Relaxed crystal structures

Y4Zn3Ga (R-3m), relaxed in r2SCAN:
{"group": "R-3m", "cell": {"a": 5.043, "c": 24.725}, "sites": [["Y", "6c", 0, 0, 0.1249], ["Y", "6c", 0, 0, 0.375], ["Zn", "3a", 0, 0, 0], ["Zn", "6c", 0, 0, 0.2524], ["Ga", "3b", 0, 0, 0.5]]}

Y4SbTe3 (P-3m1), relaxed in r2SCAN:
{"group": "P-3m1", "cell": {"a": 4.323, "c": 14.657}, "sites": [["Y", "2d", "1/3", "2/3", 0.116], ["Y", "2d", "1/3", "2/3", 0.3817], ["Sb", "1a", 0, 0, 0], ["Te", "1b", 0, 0, 0.5], ["Te", "2d", "1/3", "2/3", 0.749]]}
